Relaxed structures from a DFT study of interstitial O in amorphous In-Ga-Zn oxide (In:Ga:Zn = 3:1:2)

They can include metastable forms and reference structures, such as a clean host or a free molecule. Learned potentials proposed many of the starting structures, and made any amorphous part.

A periodic cell (Ga12In36O97Zn24, charge -1, net moment 1 μB), relaxed in HSE06:
169
Lattice="12.9333 0 0 0 12.9333 0 0 0 12.9333" pbc="T T T"
O 4.05 11.454 0.046
O 7.205 6.742 0.121
O 7.935 4.079 0.31
O 7.158 10.636 0.307
Ga 1.091 4.856 0.423
O 7.581 0.755 0.617
Zn 3.289 2.513 0.606
O 12.694 10.246 0.619
In 6.082 4.796 0.746
O 10.52 12.832 0.742
O 10.284 2.963 0.921
O 12.242 5.01 1.012
O 4.354 5.734 1.032
Ga 0.544 11.862 0.968
Zn 11.113 6.58 1.101
In 8.936 11.56 1.078
O 0.111 0.663 1.267
O 1.764 6.479 1.262
Zn 8.41 7.7 1.314
In 1.149 8.494 1.344
Zn 5.93 9.323 1.356
O 2.023 3.718 1.51
O 12.023 8.22 1.591
O 9.672 9.569 1.572
In 3.716 11.888 2.049
O 3.121 1.034 2.055
O 5.679 12.588 2.148
In 10.933 1.383 2.156
In 8.881 4.213 2.223
O 9.513 6.328 2.157
O 1.732 11.405 2.296
Ga 7.251 1.003 2.481
O 7.115 8.393 2.635
In 3.125 5.347 2.65
O 8.731 2.144 2.791
O 6.853 4.878 2.84
Ga 11.091 9.3 2.772
O 4.779 10.117 2.82
In 1.228 1.257 3.032
O 8.117 12.167 2.951
O 12.523 2.486 3.151
In 12.509 4.513 3.244
O 1.631 8.705 3.366
Zn 4.162 1.94 3.46
O 6.055 1.944 3.518
O 11.922 10.665 3.575
O 10.393 4.307 3.728
O 4.219 6.852 3.701
O 12.131 6.499 3.837
In 6.328 6.74 3.786
In 6.282 11.296 3.763
O 4.12 3.906 3.882
O 10.64 0.529 4.037
O 1.485 5.218 4.023
Zn 8.373 8.831 4.099
In 3.663 8.796 4.205
In 1 10.722 4.238
In 10.124 6.369 4.289
O 10.296 8.637 4.305
O 2.506 1.819 4.62
Zn 9.36 2.448 4.627
In 6.198 3.657 4.724
O 0.623 12.814 4.663
O 8.195 6.983 4.813
In 9.148 12.186 4.801
In 0.742 7.292 4.94
O 3.044 10.645 4.936
O 7.76 10.395 5.042
In 2.441 3.81 5.29
O 8.1 0.864 5.389
O 5.504 8.378 5.364
O 5.477 12.241 5.43
Zn 11.289 9.918 5.539
O 6.082 5.579 5.641
In 11.829 0.675 5.744
O 8.164 3.755 5.657
O 0.265 9.438 5.794
Zn 1.898 0.586 6.044
O 2.534 7.566 5.955
O 10.746 2.501 6.091
O 0.547 3.584 6.198
In 4.371 6.594 6.228
Ga 4.093 11.363 6.261
O 10.595 11.759 6.264
O 10.245 5.867 6.407
O 5.544 2.623 6.513
In 8.012 5.725 6.596
In 6.499 0.804 6.655
In 6.782 9.246 6.74
In 11.782 4.484 6.783
O 3.495 4.752 6.758
O 12.81 6.559 6.881
O 2.913 12.362 7.173
O 0.237 0.832 7.355
O 2.966 2.141 7.4
In 9.165 2.845 7.416
Zn 11.069 7.363 7.527
O 10.957 9.304 7.463
O 4.912 10.237 7.519
O 7.682 7.57 7.65
Zn 1.071 2.591 7.748
Zn 0.203 9.788 7.7
Ga 4.401 3.415 7.752
Zn 1.569 7.049 7.769
O 7.761 10.618 7.993
O 8.007 1.334 8.067
In 9.881 10.948 8.134
O 4.459 7.427 8.163
O 5.381 0.053 8.354
Ga 3.625 0.685 8.416
O 8.502 4.581 8.373
O 11.051 3.464 8.575
O 1.618 8.779 8.748
O 5.312 4.696 8.775
In 3.663 9.211 8.912
O 2.334 5.846 9.081
O 12.84 10.996 9.142
Zn 0.411 12.813 9.098
O 10.111 6.986 9.229
In 6.095 11.186 9.18
Ga 4.158 6.007 9.299
Ga 8.342 7.438 9.361
O 0.981 3.302 9.53
Zn 10.279 4.987 9.536
O 4.169 2.452 9.612
Zn 7.03 4.353 9.645
O 9.779 12.33 9.567
O 2.268 0.424 9.659
O 12.339 5.712 9.92
In 8.118 0.839 10.003
Zn 12.044 2.651 10.054
Ga 1.056 5.087 10.142
O 5.3 9.546 10.26
Zn 2.383 2.339 10.389
O 7.462 6.149 10.402
O 2.895 10.616 10.425
O 6.998 2.627 10.625
O 7.958 8.741 10.603
O 12.385 0.797 10.683
In 0.929 9.911 10.678
Zn 11.427 7.135 10.757
O 7.121 12.073 10.793
O 4.525 6.627 10.961
Ga 5.273 2.305 11.13
O 12.235 8.808 11.17
O 9.562 1.553 11.277
Zn 8.086 10.458 11.331
In 6.239 7.766 11.407
In 10.7 12.759 11.441
O 4.868 0.551 11.511
O 10.09 4.702 11.458
In 2.936 12.546 11.493
O 1.88 5.281 11.779
O 12.688 3.25 11.936
Zn 3.869 9.767 11.96
O 9.834 10.904 12.03
Zn 8.617 5.784 12.057
O 1.005 11.704 12.124
O 2.278 1.564 12.158
Zn 0.363 1.457 12.388
O 10.215 7.304 12.43
O 2.139 8.686 12.452
In 3.274 6.846 12.588
Zn 8.547 2.31 12.71
O 4.932 3.186 12.731
Ga 11.201 3.939 12.657
In 10.92 9.271 12.671
In 6.047 12.416 12.816
O 4.92 8.472 12.924

A periodic cell (Ga12In36O97Zn24, charge -2), relaxed in r2SCAN:
169
Lattice="12.9333 0 0 0 12.9333 0 0 0 12.9333" pbc="T T T"
O 4.053 11.463 0.038
O 7.208 6.78 0.125
O 7.924 4.087 0.275
O 7.152 10.609 0.286
Ga 1.085 4.906 0.438
O 7.564 0.765 0.596
Zn 3.282 2.558 0.594
In 6.076 4.832 0.722
O 10.485 12.84 0.727
O 10.265 2.947 0.896
Ga 0.469 11.788 0.893
O 12.234 4.959 1.014
O 4.359 5.79 1.042
O 12.486 10.248 1.038
Zn 11.041 6.489 1.062
In 8.935 11.527 1.073
O 0.08 0.636 1.204
O 1.754 6.526 1.263
Zn 8.44 7.752 1.299
In 1.017 8.528 1.326
Zn 5.928 9.317 1.338
O 2.024 3.753 1.508
O 9.656 9.543 1.613
O 11.979 7.983 1.732
O 3.155 1.059 1.983
In 3.701 11.887 2.046
In 10.957 1.378 2.137
O 9.45 6.294 2.146
O 5.688 12.563 2.143
In 8.86 4.191 2.207
O 1.676 11.578 2.341
Ga 7.248 0.978 2.474
In 3.131 5.351 2.65
O 7.114 8.426 2.631
Ga 11.19 9.339 2.728
O 8.717 2.126 2.777
O 6.83 4.873 2.834
O 4.753 10.097 2.795
O 8.127 12.152 2.943
In 1.243 1.115 2.987
O 12.57 2.422 3.153
In 12.547 4.448 3.27
Zn 4.175 1.921 3.416
O 1.593 8.739 3.365
O 6.059 1.906 3.536
O 10.389 4.257 3.705
O 4.208 6.845 3.735
In 6.298 11.244 3.744
In 6.332 6.761 3.78
O 11.822 10.689 3.757
O 4.14 3.882 3.865
O 10.642 0.549 4.034
O 1.533 5.211 4.039
O 12.146 6.353 4.006
Zn 8.447 8.833 4.048
In 3.638 8.804 4.196
In 10.114 6.348 4.263
O 10.346 8.574 4.257
In 0.963 10.725 4.253
O 2.535 1.751 4.576
Zn 9.377 2.435 4.606
In 6.204 3.653 4.71
O 0.611 12.8 4.713
O 8.19 7.002 4.812
In 9.189 12.155 4.791
O 3.034 10.671 4.92
In 0.751 7.29 4.963
O 7.803 10.372 5.028
In 2.472 3.75 5.276
O 5.503 8.401 5.348
O 8.13 0.852 5.375
O 5.5 12.21 5.422
O 8.174 3.753 5.644
O 6.082 5.579 5.641
Zn 11.268 9.866 5.551
In 11.832 0.682 5.76
O 0.274 9.397 5.829
Zn 1.91 0.579 6.045
O 2.539 7.599 5.987
O 10.76 2.522 6.076
O 0.55 3.535 6.145
In 4.366 6.594 6.222
Ga 4.096 11.359 6.252
O 10.608 11.789 6.311
O 10.233 5.871 6.413
O 5.552 2.622 6.512
In 6.517 0.794 6.633
In 8.012 5.727 6.595
In 11.803 4.496 6.74
In 6.806 9.256 6.718
O 3.487 4.746 6.76
O 12.819 6.537 6.931
O 2.914 12.346 7.184
O 0.245 0.834 7.38
O 2.965 2.138 7.361
In 9.18 2.856 7.412
Zn 11.072 7.349 7.528
O 10.939 9.285 7.456
O 4.921 10.238 7.515
O 7.687 7.576 7.648
Zn 1.068 2.594 7.734
Zn 0.196 9.783 7.712
Ga 4.412 3.42 7.752
Zn 1.566 7.056 7.794
O 7.765 10.646 7.983
O 8.012 1.339 8.058
O 4.479 7.428 8.168
In 9.897 10.956 8.152
O 5.39 0.073 8.355
Ga 3.626 0.69 8.407
O 8.515 4.593 8.388
O 11.066 3.476 8.564
O 5.341 4.713 8.761
O 1.601 8.777 8.774
In 3.658 9.213 8.902
O 2.345 5.852 9.091
O 12.804 10.989 9.146
Zn 0.417 12.8 9.099
O 10.124 7.002 9.239
In 6.09 11.19 9.18
Ga 4.172 6.008 9.31
Ga 8.35 7.444 9.356
O 0.975 3.33 9.498
Zn 10.316 5.001 9.536
O 2.257 0.46 9.642
O 4.164 2.479 9.584
O 9.766 12.341 9.59
Zn 7.047 4.363 9.656
O 12.332 5.75 9.94
In 8.116 0.851 10.003
Zn 12.036 2.629 10.021
Ga 1.046 5.103 10.147
O 5.312 9.534 10.267
Zn 2.372 2.378 10.368
O 7.458 6.161 10.404
O 2.93 10.65 10.381
O 6.999 2.641 10.626
O 7.973 8.757 10.584
O 12.393 0.79 10.657
In 0.95 9.949 10.713
Zn 11.412 7.169 10.785
O 7.124 12.072 10.804
O 4.526 6.615 10.981
Ga 5.263 2.329 11.116
O 9.581 1.589 11.262
O 12.287 8.798 11.256
Zn 8.118 10.465 11.31
In 6.238 7.79 11.399
O 4.864 0.571 11.484
O 10.085 4.729 11.454
In 2.914 12.584 11.498
In 10.708 12.767 11.455
O 1.872 5.305 11.784
O 12.667 3.232 11.875
Zn 3.868 9.799 11.935
O 9.854 10.885 12.03
O 2.277 1.633 12.135
Zn 8.616 5.809 12.06
O 1.05 11.721 12.091
Zn 0.366 1.454 12.369
O 10.181 7.337 12.432
O 2.108 8.76 12.455
Ga 11.195 3.914 12.629
In 3.253 6.904 12.6
Zn 8.533 2.311 12.694
O 4.915 3.229 12.703
In 10.984 9.291 12.759
In 6.039 12.411 12.799
O 4.89 8.492 12.916

A periodic cell (Ga12In36O97Zn24, charge -2), relaxed in HSE06:
169
Lattice="12.9333 0 0 0 12.9333 0 0 0 12.9333" pbc="T T T"
O 4.071 11.468 0.044
O 7.201 6.755 0.106
O 7.92 4.073 0.287
O 7.165 10.634 0.296
Ga 1.106 4.923 0.459
O 7.535 0.783 0.609
Zn 3.278 2.541 0.581
In 6.076 4.812 0.731
O 10.448 12.87 0.712
O 10.27 2.952 0.905
Ga 0.502 11.764 0.904
O 12.25 4.969 1.011
O 4.36 5.766 1.021
O 12.5 10.235 1.035
Zn 11.063 6.517 1.06
In 8.943 11.526 1.084
O 0.081 0.6 1.221
O 1.777 6.53 1.272
Zn 8.452 7.718 1.273
In 1.034 8.523 1.35
Zn 5.936 9.323 1.352
O 2.052 3.76 1.496
O 9.687 9.564 1.611
O 12.019 7.972 1.789
O 3.138 1.05 2.007
In 3.712 11.89 2.041
In 10.954 1.374 2.134
O 9.47 6.282 2.139
In 8.862 4.192 2.211
O 5.68 12.572 2.16
O 1.709 11.528 2.338
Ga 7.242 0.992 2.481
In 3.148 5.355 2.646
O 7.133 8.393 2.608
Ga 11.204 9.34 2.731
O 8.714 2.134 2.78
O 6.836 4.875 2.829
O 4.773 10.11 2.816
O 8.122 12.158 2.939
In 1.232 1.13 2.992
O 12.567 2.437 3.112
In 12.533 4.454 3.268
Zn 4.158 1.94 3.425
O 1.609 8.729 3.38
O 6.049 1.93 3.526
O 10.384 4.27 3.702
O 4.232 6.862 3.696
In 6.341 6.752 3.774
O 11.856 10.672 3.761
In 6.292 11.278 3.76
O 4.14 3.898 3.872
O 10.644 0.548 4.027
O 1.528 5.198 3.998
Zn 8.441 8.834 4.034
O 12.147 6.322 4.076
O 10.342 8.58 4.249
In 3.65 8.796 4.199
In 10.115 6.356 4.255
In 0.982 10.721 4.256
O 2.504 1.789 4.578
Zn 9.368 2.44 4.613
In 6.199 3.654 4.716
O 0.614 12.804 4.699
O 8.194 6.994 4.802
In 9.176 12.174 4.78
O 3.039 10.642 4.944
In 0.747 7.305 4.971
O 7.789 10.373 5.014
In 2.453 3.781 5.262
O 8.101 0.843 5.361
O 5.499 8.385 5.36
O 5.497 12.215 5.436
Zn 11.277 9.866 5.547
O 8.165 3.752 5.65
O 6.088 5.581 5.633
In 11.823 0.674 5.753
O 0.285 9.399 5.829
Zn 1.905 0.597 6.043
O 2.544 7.559 5.964
O 10.754 2.509 6.082
O 0.546 3.585 6.163
In 4.379 6.59 6.227
Ga 4.098 11.356 6.261
O 10.584 11.8 6.291
O 10.229 5.878 6.409
O 5.551 2.62 6.515
In 6.517 0.803 6.643
In 8.019 5.731 6.582
In 11.798 4.528 6.741
O 3.495 4.744 6.735
In 6.801 9.251 6.709
O 12.81 6.561 6.947
O 2.926 12.37 7.167
O 0.237 0.845 7.362
O 2.958 2.144 7.374
In 9.186 2.873 7.415
Zn 11.057 7.368 7.532
O 10.925 9.309 7.451
O 4.916 10.232 7.518
O 7.682 7.575 7.641
Zn 1.062 2.61 7.729
Ga 4.397 3.418 7.74
Zn 0.226 9.78 7.714
Zn 1.577 7.051 7.794
O 8.033 1.343 8.046
O 7.752 10.632 7.968
In 9.865 10.965 8.119
O 4.451 7.416 8.165
O 5.394 0.06 8.349
Ga 3.634 0.696 8.408
O 8.507 4.6 8.37
O 11.067 3.497 8.558
O 5.298 4.7 8.775
O 1.631 8.774 8.77
In 3.673 9.208 8.915
O 2.328 5.824 9.087
O 12.85 10.986 9.143
Zn 0.42 12.805 9.089
O 10.114 7.012 9.246
In 6.095 11.18 9.171
Ga 4.146 6.006 9.313
Ga 8.337 7.441 9.353
O 0.967 3.323 9.509
O 2.271 0.436 9.642
O 4.16 2.452 9.585
Zn 7.029 4.361 9.621
Zn 10.333 5.015 9.552
O 9.741 12.313 9.581
In 8.095 0.848 9.986
Zn 12.032 2.623 10.025
O 12.327 5.756 9.971
Ga 1.035 5.097 10.158
O 5.316 9.538 10.253
Zn 2.366 2.354 10.362
O 7.444 6.157 10.391
O 2.934 10.629 10.402
O 6.979 2.631 10.586
O 7.95 8.752 10.581
O 12.367 0.765 10.652
In 0.958 9.961 10.712
Zn 11.408 7.195 10.79
O 7.117 12.07 10.789
O 4.498 6.655 10.967
Ga 5.261 2.318 11.112
O 9.546 1.571 11.25
O 12.302 8.82 11.259
Zn 8.118 10.462 11.315
In 6.231 7.782 11.396
In 10.674 12.768 11.436
O 4.865 0.566 11.502
O 10.102 4.752 11.479
In 2.927 12.572 11.496
O 1.856 5.319 11.791
O 12.64 3.191 11.879
Zn 8.587 5.769 12.047
Zn 3.866 9.794 11.96
O 9.856 10.892 12.034
O 2.269 1.607 12.132
O 1.075 11.716 12.103
Zn 0.358 1.417 12.369
O 10.195 7.383 12.455
O 2.123 8.75 12.495
Ga 11.206 3.92 12.646
In 3.259 6.905 12.608
Zn 8.554 2.292 12.722
O 4.92 3.22 12.697
In 11 9.319 12.755
In 6.048 12.416 12.803
O 4.915 8.492 12.916
